Relaxed structures from a DFT study of the asymmetric 51.7° grain boundary (6 -8 5)/(2 0 -1) (Σ25) in fluorite CoSi2

They can include metastable forms and reference structures, such as a clean host or a free molecule. Learned potentials proposed many of the starting structures, and made any amorphous part.

A form of the boundary (125 Co and 250 Si atoms), relaxed in r2SCAN:
375
Lattice="9.9445 0 0.0099 1.4206 15.8832 -0.0085 -0.5187 -5.0803 30.085" pbc="T T T"
Si 5.318 3.966 0.006
Co 2.493 7.313 0.113
Si 8.865 2.765 0.239
Si 9.6 10.728 0.25
Si 2.474 1.54 0.447
Co 6.023 6.134 0.374
Si 3.216 9.477 0.451
Co 9.568 4.931 0.59
Si 6.054 0.343 0.737
Si 6.748 8.29 0.736
Co 3.181 3.698 0.845
Si 10.298 7.084 0.92
Si 11.011 15.019 0.95
Co 6.744 2.505 1.093
Si 3.903 5.86 1.189
Si 4.623 13.795 1.178
Co 0.332 1.305 1.32
Si 7.442 4.668 1.438
Si 8.181 12.629 1.413
Co 3.912 0.072 1.516
Si 1.043 3.47 1.651
Si 1.805 11.398 1.651
Co 8.899 14.782 1.849
Si 4.604 2.242 1.896
Si 5.389 10.173 1.893
Co 2.479 13.549 2.036
Si 8.882 9.027 2.134
Si 8.152 1.069 2.212
Si 1.776 -0.166 2.315
Co 6.066 12.338 2.267
Si 2.518 7.763 2.356
Co 9.605 11.214 2.513
Si 6.06 6.548 2.636
Si 6.756 14.51 2.628
Co 3.263 9.918 2.701
Si 9.553 5.391 2.825
Si 10.313 13.365 2.942
Co 6.785 8.707 3.028
Si 3.17 4.15 3.093
Si 3.928 12.097 3.074
Co 10.296 7.54 3.16
Si 6.704 2.923 3.344
Si 1.1 9.673 3.421
Si 7.483 10.875 3.36
Co 3.926 6.286 3.464
Si 0.299 1.777 3.564
Si 3.94 0.499 3.739
Co 7.456 5.058 3.721
Si 4.654 8.452 3.829
Co 1.004 3.974 3.92
Si 7.458 -0.655 4.108
Si 8.2 7.221 4.091
Co 4.571 2.659 4.177
Si 1.782 6.128 4.265
Si 2.473 14.015 4.254
Co 1.808 0.28 4.546
Co 8.086 1.526 4.547
Si 6.081 12.742 4.492
Si 5.336 4.802 4.56
Si 9.597 11.696 4.729
Si 2.393 2.494 4.934
Si 8.863 3.644 4.851
Si 3.264 10.359 4.911
Co 6.75 14.908 4.936
Si 5.928 1.186 5.314
Si 6.806 9.049 5.281
Si 9.635 0.161 5.445
Si 10.329 7.996 5.375
Co 3.9 12.542 5.389
Co 10.352 13.921 5.409
Si 4.613 14.682 5.527
Co 1.099 10.179 5.602
Co 7.509 11.304 5.633
Si 3.96 6.7 5.651
Si 8.207 13.477 5.932
Si 7.505 5.419 5.961
Si 0.991 4.605 6.087
Si 1.776 12.34 6.094
Co 4.663 8.867 6.161
Si 5.369 10.972 6.228
Si 4.425 3.01 6.364
Co 8.307 7.554 6.387
Si 8.9 9.733 6.464
Co 1.779 6.699 6.586
Si 1.933 0.67 6.714
Si 2.443 8.893 6.805
Si 7.728 1.91 6.85
Co 5.34 5.113 6.859
Si 5.065 -0.858 7.214
Co 2.035 2.935 7.206
Si 6.198 7.266 7.199
Co 9.075 3.934 7.317
Si 9.982 1.82 7.519
Si 3.152 4.992 7.469
Si 4.363 12.942 7.459
Co 5.503 1.359 7.736
Si 10.718 10.824 7.669
Co 3.995 7.17 7.898
Si 10.473 14.165 7.918
Si 9.658 6.256 8.003
Co 8.521 10.974 8.247
Si 8.024 13.129 8.313
Si 7.246 4.861 8.418
Si 4.276 9.492 8.371
Si 6.273 11.308 8.441
Si 1.041 -0.328 8.627
Si 3.329 1.727 8.631
Si 5.189 3.496 8.638
Si 1.881 7.646 8.726
Co 8.903 0.603 9.003
Si 0.763 4.179 9.001
Co 7.66 7.069 9.005
Co 5.91 13.578 8.954
Co 2.107 9.908 9.139
Co 4.03 11.73 9.289
Co 2.956 3.893 9.423
Si 4.721 -0.122 9.616
Si 6.812 1.295 9.648
Si 8.796 2.851 9.616
Si 7.716 9.27 9.633
Si 1.862 12.323 9.632
Si 5.513 7.65 9.687
Si 3.421 6.057 9.797
Si 3.897 14.007 9.837
Si 9.912 10.667 9.908
Co 9.636 12.996 9.919
Co 1.11 6.185 10.193
Co 5.548 9.933 10.193
Co 2.558 0.301 10.291
Co 6.761 3.556 10.26
Si 8.229 -0.668 10.801
Si 0.386 0.968 10.805
Si 6.914 5.809 10.832
Si 9.028 7.238 10.837
Si 7.527 13.698 10.794
Si 1.231 8.7 10.918
Si 5.498 12.151 10.943
Si 2.583 2.415 11.046
Si 4.654 4.143 11.004
Si 3.338 10.389 11.024
Co 0.504 3.324 11.185
Co 6.112 0.015 11.416
Co 4.79 6.397 11.495
Co 9.1 9.444 11.521
Co 3.25 12.659 11.496
Si 6.112 2.232 12.049
Si 8.255 3.833 12.011
Si 9.018 11.766 12.016
Si 11.059 13.341 11.98
Si 1.866 -0.98 12.126
Si 3.995 0.59 12.108
Si 2.592 6.888 12.079
Si 4.821 8.607 12.053
Si 6.943 10.139 12.051
Si 10.366 5.387 12.183
Co 9.659 -0.313 12.585
Co 6.915 12.404 12.607
Co 3.991 2.82 12.741
Co 8.279 6.046 12.67
Co 2.629 9.1 12.68
Si 9.695 1.94 13.131
Si 5.436 -1.262 13.244
Si 7.535 0.317 13.215
Si 1.839 3.482 13.229
Si 4.031 5.08 13.285
Si 6.169 6.684 13.292
Si 8.314 8.252 13.308
Si 10.46 9.822 13.33
Si 2.601 11.374 13.292
Si 4.729 12.988 13.268
Co 7.583 2.551 13.781
Co 10.419 12.083 13.808
Co 3.288 -0.685 13.881
Co 1.887 5.692 13.869
Co 6.174 8.921 13.852
Si 8.996 -1.58 14.434
Si 1.131 -0.039 14.437
Si 7.562 4.766 14.434
Si 6.177 11.146 14.422
Si 8.296 12.72 14.425
Si 3.27 1.532 14.477
Si 5.455 3.157 14.469
Si 9.699 6.369 14.463
Si 1.915 7.91 14.503
Si 4.026 9.49 14.485
Co 6.852 -0.937 15.027
Co 1.121 2.206 14.966
Co 5.438 5.392 15.043
Co 9.725 8.597 15.121
Co 3.994 11.739 15.059
Si 6.821 1.312 15.601
Si 8.932 2.893 15.583
Si 1.147 4.433 15.623
Si 5.392 7.646 15.617
Si 7.577 9.271 15.609
Si 9.715 10.841 15.649
Si 2.551 -1.917 15.662
Si 4.669 -0.343 15.664
Si 3.285 6.037 15.652
Si 1.85 12.382 15.652
Co 4.673 1.882 16.234
Co 8.96 5.111 16.217
Co 7.559 11.488 16.206
Co 0.428 -1.28 16.278
Co 3.263 8.252 16.306
Si 6.117 -2.185 16.818
Si 8.246 -0.572 16.795
Si 0.386 0.981 16.756
Si 2.533 2.55 16.779
Si 4.677 4.119 16.794
Si 6.815 5.723 16.802
Si 5.41 12.065 16.843
Si 9.007 7.321 16.857
Si 3.311 10.486 16.872
Si 1.151 8.863 16.956
Co 6.855 7.982 17.346
Co 8.218 1.703 17.406
Co 2.567 4.757 17.417
Co 3.931 -1.601 17.48
Co 1.188 11.116 17.501
Si 0.481 5.416 17.903
Si 3.903 0.664 18.035
Si 6.026 2.196 18.033
Si 8.254 3.914 18.007
Si 4.734 8.571 18.038
Si 6.851 10.213 17.979
Si 8.981 11.783 17.96
Si -0.213 -2.538 18.106
Si 1.828 -0.963 18.071
Si 2.592 6.97 18.075
Co 7.597 -1.856 18.591
Co 1.747 1.359 18.565
Co 6.056 4.406 18.591
Co 4.734 10.788 18.671
Co 10.343 7.479 18.902
Si 8.263 8.387 19.04
Si 5.348 -1.348 19.144
Si 7.508 0.414 19.062
Si 6.193 6.66 19.083
Si 9.615 2.103 19.169
Si 1.818 3.565 19.25
Si 3.32 -2.895 19.293
Si 3.932 4.994 19.254
Si 10.46 9.835 19.281
Si 2.618 11.471 19.286
Co 4.085 7.247 19.827
Co 8.288 10.502 19.796
Co 5.298 0.869 19.893
Co 9.736 4.618 19.894
Si 6.95 -3.204 20.25
Co 1.211 -2.194 20.167
Si 0.934 0.136 20.179
Si 7.425 4.746 20.289
Si 5.334 3.153 20.4
Si 4.034 9.507 20.438
Si 8.984 -1.521 20.454
Si 3.13 1.533 20.454
Si 2.05 7.952 20.47
Si 6.125 10.925 20.471
Co 7.891 6.91 20.664
Co 6.817 -0.927 20.797
Co 8.74 0.895 20.947
Co 4.937 -2.775 21.132
Co 3.187 3.734 21.081
Si 10.084 6.624 21.086
Co 1.943 10.2 21.083
Si 8.966 3.157 21.36
Si 5.657 7.306 21.448
Si 7.517 9.076 21.456
Si 9.806 11.131 21.459
Si 4.574 -0.505 21.645
Si 6.571 1.311 21.716
Si 3.601 5.942 21.668
Si 2.822 -2.326 21.773
Co 2.325 -0.171 21.839
Si 1.188 4.547 22.084
Si 0.373 -3.362 22.168
Co 6.851 3.633 22.189
Si 0.128 -0.021 22.417
Co 5.344 9.444 22.35
Si 6.483 -2.139 22.627
Si 7.694 5.811 22.617
Si 0.865 8.983 22.568
Co 1.771 6.869 22.769
Si 4.648 3.537 22.887
Co 8.811 7.868 22.881
Si 5.782 11.66 22.873
Co 5.506 5.689 23.228
Si 3.119 8.892 23.236
Si 8.403 1.91 23.281
Si 8.914 10.133 23.373
Co 9.067 4.104 23.5
Si 1.947 1.07 23.622
Co 2.54 3.249 23.7
Si 6.421 7.793 23.722
Si 5.477 -0.169 23.859
Co 6.183 1.936 23.926
Si 9.07 -1.537 23.992
Si 9.856 6.198 24
Si 3.341 5.384 24.126
Si 2.639 -2.674 24.155
Si 6.887 4.103 24.435
Co 3.338 -0.501 24.453
Co 9.748 0.623 24.485
Si 6.233 -3.879 24.56
Si 1.211 10.642 24.642
Co 0.494 -3.119 24.677
Co 6.946 -1.739 24.697
Si 0.518 2.807 24.711
Si 4.041 1.754 24.805
Si 4.918 9.617 24.773
Co 4.096 -4.105 25.15
Si 7.582 0.444 25.175
Si 1.983 7.159 25.236
Si 8.453 8.309 25.153
Si 1.249 -0.893 25.357
Si 5.51 6.001 25.526
Co 2.76 9.277 25.54
Co 9.039 10.523 25.541
Si 4.766 -1.939 25.595
Si 8.373 -3.212 25.832
Si 9.064 4.675 25.822
Co 6.275 8.143 25.909
Si 2.647 3.582 25.995
Si 3.388 11.458 25.979
Co 9.843 6.829 26.166
Si 6.192 2.351 26.257
Si 6.906 10.304 26.347
Co 3.391 5.744 26.366
Si 10.548 9.026 26.523
Co 6.92 4.517 26.622
Si 3.363 -0.072 26.726
Si 9.746 1.13 26.665
Si 4.142 7.88 26.742
Co 0.55 3.263 26.926
Si 6.918 -1.294 27.012
Si 7.677 6.653 26.994
Si 0.534 -2.562 27.144
Co 4.061 2.096 27.059
Si 1.293 5.412 27.262
Co 7.583 0.885 27.385
Si 4.09 -3.707 27.458
Si 4.786 4.255 27.45
Co 1.241 -0.411 27.574
Si 8.329 3.04 27.73
Co 4.78 -1.535 27.82
Si 9.071 10.969 27.771
Si 2.695 9.734 27.875
Si 1.965 1.776 27.953
Co 8.367 -2.746 28.051
Co 1.948 -3.979 28.238
Si 5.457 0.63 28.194
Si 6.242 8.561 28.19
Si 9.042 -0.595 28.436
Si 9.803 7.333 28.435
Si 3.404 6.135 28.649
Co 6.934 10.731 28.57
Si 2.666 -1.826 28.674
Co 10.515 9.498 28.767
Si 6.223 -2.992 28.908
Si 6.943 4.943 28.897
Co 4.102 8.298 28.993
Si -0.165 -4.216 29.136
Si 0.548 3.719 29.166
Co 7.666 7.105 29.242
Si 4.792 10.46 29.349
Si 4.098 2.513 29.35
Co 1.278 5.872 29.496
Si 7.63 1.325 29.635
Si 8.372 9.263 29.639
Co 4.824 4.669 29.713
Si 1.247 0.075 29.837
Si 1.981 8.038 29.847
Co 8.354 3.49 29.974
Si 5.529 6.837 30.08

A form of the boundary (125 Co and 250 Si atoms), relaxed in r2SCAN:
375
Lattice="9.9445 0 -0.0031 1.4206 15.8832 -0.0114 -0.9432 -5.0834 29.9278" pbc="T T T"
Si 5.335 3.964 -0.005
Si 6.03 11.92 -0.009
Co 2.493 7.304 0.074
Si 8.867 2.768 0.225
Co 6.026 6.142 0.344
Si 9.595 10.732 0.263
Si 2.469 1.528 0.395
Si 3.211 9.467 0.438
Co 9.574 4.93 0.549
Si 6.076 0.351 0.748
Si 6.749 8.298 0.747
Co 3.188 3.68 0.786
Si 10.301 7.081 0.896
Si 11.018 15.016 0.929
Co 6.766 2.511 1.128
Si 3.901 5.846 1.138
Si 4.623 13.783 1.135
Co 0.328 1.297 1.302
Si 7.446 4.685 1.418
Si 8.194 12.643 1.428
Co 3.92 0.067 1.463
Si 1.051 3.458 1.583
Si 1.788 11.381 1.659
Si 4.605 2.237 1.863
Si 5.366 10.173 1.888
Co 8.927 14.804 1.894
Co 2.472 13.536 2.01
Si 8.868 9.041 2.138
Si 8.167 1.083 2.244
Co 6.075 12.338 2.249
Si 1.79 -0.186 2.256
Si 2.489 7.761 2.321
Co 9.596 11.213 2.539
Si 6.044 6.576 2.604
Si 6.756 14.517 2.603
Co 3.234 9.901 2.695
Si 9.539 5.398 2.782
Si 10.328 13.348 2.93
Si 3.165 4.134 3.037
Si 3.931 12.073 3.014
Co 10.271 7.544 3.13
Co 6.77 8.743 3.058
Si 6.743 2.917 3.394
Co 3.906 6.281 3.398
Si 7.479 10.898 3.39
Si 0.311 1.747 3.533
Si 1.085 9.685 3.488
Si 3.949 0.496 3.694
Co 7.44 5.108 3.697
Co 0.992 3.938 3.826
Si 4.628 8.438 3.807
Si 7.498 -0.65 4.145
Co 4.575 2.654 4.137
Si 8.179 7.252 4.087
Si 1.757 6.092 4.171
Si 2.489 13.937 4.241
Co 1.832 0.223 4.473
Si 5.316 4.807 4.505
Si 6.115 12.756 4.475
Co 8.168 1.53 4.717
Si 9.605 11.716 4.733
Si 8.85 3.696 4.76
Si 2.372 2.453 4.86
Si 3.235 10.344 4.904
Co 6.773 14.936 4.906
Si 9.718 0.023 5.336
Si 5.924 1.207 5.304
Si 10.294 7.989 5.322
Si 6.761 9.111 5.31
Co 3.986 12.492 5.276
Co 10.378 13.818 5.515
Si 4.629 14.656 5.459
Si 3.92 6.666 5.587
Co 1.056 10.204 5.694
Co 7.539 11.396 5.733
Si 7.457 5.457 5.931
Si 0.926 4.539 5.984
Si 8.189 13.564 5.958
Co 4.594 8.837 6.134
Si 1.921 12.191 6.115
Si 4.337 3.02 6.303
Si 5.317 10.967 6.276
Co 1.741 6.585 6.446
Si 8.942 9.862 6.387
Co 8.265 7.631 6.468
Si 1.896 0.641 6.648
Si 2.381 8.757 6.659
Co 5.268 5.121 6.804
Si 9.767 1.712 7.149
Si 7.434 1.834 7.098
Co 1.885 2.894 7.12
Si 6.077 7.261 7.15
Si 4.963 -0.905 7.194
Co 8.92 3.898 7.225
Si 3.063 4.933 7.398
Co 9.821 11.851 7.389
Si 4.168 13.113 7.397
Co 5.238 1.348 7.703
Si 9.62 6.106 7.737
Si 9.909 14.454 7.815
Co 3.855 7.121 7.856
Co 1.954 13.396 7.989
Si 7.837 12.797 8.242
Si 9.207 8.603 8.33
Si 7.099 4.854 8.383
Si 3.884 9.367 8.412
Si 0.819 -0.279 8.534
Si 5.929 11.274 8.489
Si 3.107 1.682 8.607
Si 5.023 3.477 8.599
Si 1.657 7.497 8.575
Co 8.651 0.666 8.829
Co 1.369 9.726 8.761
Si 0.611 4.085 8.928
Co 7.615 7.117 8.937
Co 5.789 13.52 8.913
Co 2.799 3.851 9.344
Si 4.496 -0.175 9.55
Si 8.578 2.877 9.51
Si 6.567 1.344 9.598
Si 5.321 7.59 9.618
Si 9.385 10.766 9.552
Si 1.644 12.035 9.62
Si 3.209 6.008 9.742
Si 7.34 9.271 9.727
Si 3.62 13.881 9.659
Co 9.489 13.014 9.804
Co 0.921 6.096 10.124
Co 5.223 9.885 10.114
Co 2.322 0.221 10.218
Co 6.57 3.596 10.238
Si 8.021 -0.641 10.665
Si 0.155 0.965 10.684
Si 3.053 10.349 10.727
Si 7.341 13.688 10.696
Si 6.739 5.817 10.792
Si 0.95 8.761 10.822
Si 5.187 12.126 10.787
Si 4.447 4.121 10.945
Si 8.856 7.251 10.872
Si 2.346 2.363 10.956
Co 0.275 3.31 11.111
Co 5.913 0.021 11.326
Co 4.598 6.384 11.415
Co 8.809 9.544 11.434
Co 3.014 12.549 11.371
Si 10.834 13.324 11.847
Si 8.791 11.804 11.899
Si 1.635 -1.062 12.001
Si 3.771 0.561 12.013
Si 5.895 2.231 11.991
Si 8.052 3.835 11.973
Si 2.379 6.889 11.974
Si 4.559 8.593 11.99
Si 6.639 10.181 12.001
Si 10.138 5.361 12.11
Co 9.441 -0.326 12.469
Co 2.38 9.115 12.503
Co 6.671 12.418 12.489
Co 8.074 6.068 12.631
Co 3.76 2.795 12.655
Si 9.474 1.917 13.04
Si 5.205 -1.264 13.14
Si 7.328 0.314 13.126
Si 4.487 12.952 13.146
Si 1.618 3.457 13.152
Si 3.806 5.065 13.194
Si 5.951 6.693 13.221
Si 8.079 8.287 13.225
Si 10.22 9.854 13.207
Si 2.37 11.351 13.2
Co 7.371 2.535 13.724
Co 10.191 12.104 13.707
Co 3.047 -0.725 13.773
Co 1.665 5.685 13.763
Co 5.94 8.933 13.773
Si 8.766 -1.572 14.335
Si 0.901 -0.067 14.337
Si 5.943 11.165 14.336
Si 8.06 12.73 14.318
Si 3.029 1.497 14.375
Si 5.231 3.153 14.377
Si 7.33 4.758 14.353
Si 9.492 6.383 14.399
Si 1.682 7.917 14.357
Si 3.774 9.491 14.351
Co 6.624 -0.929 14.924
Co 0.88 2.174 14.888
Co 5.206 5.39 14.948
Co 9.542 8.626 15.026
Co 3.798 11.728 14.989
Si 0.93 4.417 15.514
Si 5.191 7.647 15.536
Si 7.393 9.302 15.539
Si 2.361 -1.931 15.595
Si 4.479 -0.365 15.577
Si 6.648 1.309 15.562
Si 8.74 2.883 15.557
Si 3.092 6.042 15.56
Si 9.521 10.867 15.577
Si 1.656 12.371 15.578
Co 4.482 1.867 16.14
Co 8.757 5.114 16.15
Co 7.375 11.525 16.14
Co 0.231 -1.304 16.206
Co 3.051 8.264 16.189
Si 8.052 -0.551 16.714
Si 0.202 0.946 16.707
Si 2.343 2.513 16.689
Si 4.471 4.107 16.692
Si 6.616 5.734 16.719
Si 5.935 -2.152 16.767
Si 8.804 7.342 16.762
Si 3.094 10.486 16.787
Si 5.217 12.063 16.774
Si 0.948 8.883 16.874
Co 2.348 4.732 17.282
Co 6.661 8.005 17.258
Co 3.751 -1.618 17.424
Co 8.042 1.685 17.411
Co 0.981 11.126 17.444
Si 0.284 5.439 17.803
Si 3.783 0.619 17.912
Si 5.863 2.207 17.923
Si 8.043 3.911 17.94
Si 2.37 6.964 17.94
Si 4.527 8.569 17.922
Si 6.651 10.239 17.9
Si 8.787 11.861 17.912
Si 1.631 -1.004 18.014
Si -0.412 -2.525 18.067
Co 7.408 -1.749 18.542
Co 1.613 1.256 18.479
Co 5.824 4.416 18.498
Co 4.509 10.779 18.587
Co 10.147 7.49 18.802
Si 1.566 3.549 19.042
Si 5.975 6.679 18.968
Si 8.076 8.436 18.957
Si 5.234 -1.326 19.127
Si 9.472 2.039 19.092
Si 3.683 4.983 19.121
Si 3.081 -2.889 19.218
Si 7.368 0.451 19.186
Si 10.267 9.834 19.229
Si 2.401 11.441 19.248
Co 3.852 7.203 19.675
Co 8.1 10.579 19.696
Co 5.199 0.915 19.799
Co 9.501 4.704 19.789
Co 0.933 -2.214 20.109
Si 3.082 1.529 20.186
Si 7.213 4.792 20.171
Si 6.802 -3.082 20.254
Si 8.778 -1.235 20.293
Si 5.101 3.209 20.296
Si 3.855 9.456 20.316
Si 1.037 0.033 20.362
Si 1.844 7.923 20.403
Si 5.926 10.974 20.363
Co 7.623 6.949 20.569
Co 4.633 -2.72 21
Co 2.807 3.683 20.977
Si 9.811 6.715 20.985
Co 1.771 10.134 21.085
Co 9.053 1.074 21.153
Si 8.764 3.303 21.338
Si 5.399 7.323 21.314
Si 7.315 9.118 21.307
Si 4.493 -0.475 21.425
Si 9.603 11.079 21.379
Si 6.537 1.433 21.501
Si 3.323 5.946 21.53
Si 1.215 2.197 21.583
Si 2.585 -1.998 21.671
Co 8.468 -2.596 21.924
Si 0.513 -3.654 22.098
Co 6.567 3.679 22.057
Si 0.802 4.694 22.177
Co 5.183 9.452 22.21
Si 6.254 -2.313 22.516
Co 0.601 -1.051 22.524
Si 7.359 5.867 22.515
Co 1.502 6.901 22.688
Si 5.459 11.704 22.719
Si 4.345 3.539 22.764
Co 8.537 7.906 22.794
Si 2.988 8.966 22.815
Si 0.654 9.088 22.764
Co 5.154 5.679 23.109
Si 8.041 2.043 23.254
Si 8.526 10.158 23.265
Co 2.157 3.168 23.446
Si 1.48 0.938 23.526
Co 8.681 4.215 23.467
Si 5.105 -0.167 23.638
Si 6.085 7.78 23.61
Si 8.501 -1.391 23.799
Co 5.828 1.963 23.779
Si 9.496 6.261 23.929
Si 2.233 -2.764 23.955
Si 2.965 5.343 23.982
Co 2.883 -0.596 24.181
Co 9.366 0.596 24.22
Si 6.502 4.133 24.326
Co 0.044 -3.018 24.398
Si 5.793 -3.856 24.455
Co 6.436 -1.692 24.637
Si 3.661 1.688 24.604
Si 0.128 2.81 24.591
Si 4.498 9.593 24.609
Si 0.704 10.776 24.577
Co 3.649 -4.136 25.007
Si 7.187 0.456 25.009
Si 8.05 8.347 25.053
Si 0.817 -0.917 25.18
Si 1.572 7.104 25.154
Co 2.254 9.27 25.197
Si 4.307 -1.956 25.438
Si 5.106 5.993 25.408
Co 8.59 10.576 25.441
Si 7.932 -3.137 25.672
Si 8.665 4.708 25.743
Si 2.243 3.547 25.827
Co 5.847 8.146 25.776
Si 2.924 11.449 25.769
Si 5.794 2.361 26.106
Co 9.43 6.861 26.087
Co 2.982 5.692 26.216
Si 6.473 10.304 26.22
Si 9.337 1.115 26.425
Si 10.111 9.052 26.38
Si 2.943 -0.099 26.523
Co 6.516 4.519 26.516
Si 3.679 7.883 26.519
Co 0.151 3.256 26.783
Si 6.49 -1.273 26.899
Co 3.652 2.057 26.855
Si 7.257 6.665 26.876
Si 0.094 -2.549 26.983
Si 0.883 5.402 27.131
Co 7.188 0.899 27.219
Si 3.666 -3.717 27.311
Si 4.378 4.223 27.31
Co 0.826 -0.413 27.374
Si 7.933 3.039 27.593
Co 4.347 -1.538 27.664
Si 2.255 9.717 27.67
Si 8.632 10.986 27.657
Si 1.554 1.759 27.775
Co 7.95 -2.736 27.904
Co 1.495 -4.004 28.019
Si 5.056 0.627 28.025
Si 5.817 8.563 28.05
Si 8.633 -0.581 28.255
Si 9.371 7.341 28.33
Si 2.228 -1.843 28.485
Si 2.976 6.114 28.495
Co 6.502 10.733 28.45
Co 10.094 9.503 28.611
Si 5.799 -2.983 28.778
Si 6.521 4.954 28.775
Co 3.656 8.289 28.785
Si -0.596 -4.216 28.985
Si 0.121 3.719 29.018
Co 7.234 7.12 29.127
Si 3.673 2.501 29.166
Si 4.345 10.449 29.165
Co 0.848 5.87 29.364
Si 7.211 1.333 29.476
Si 7.953 9.271 29.519
Co 4.396 4.657 29.569
Si 0.827 0.067 29.65
Si 1.555 8.031 29.688
Co 7.929 3.496 29.839
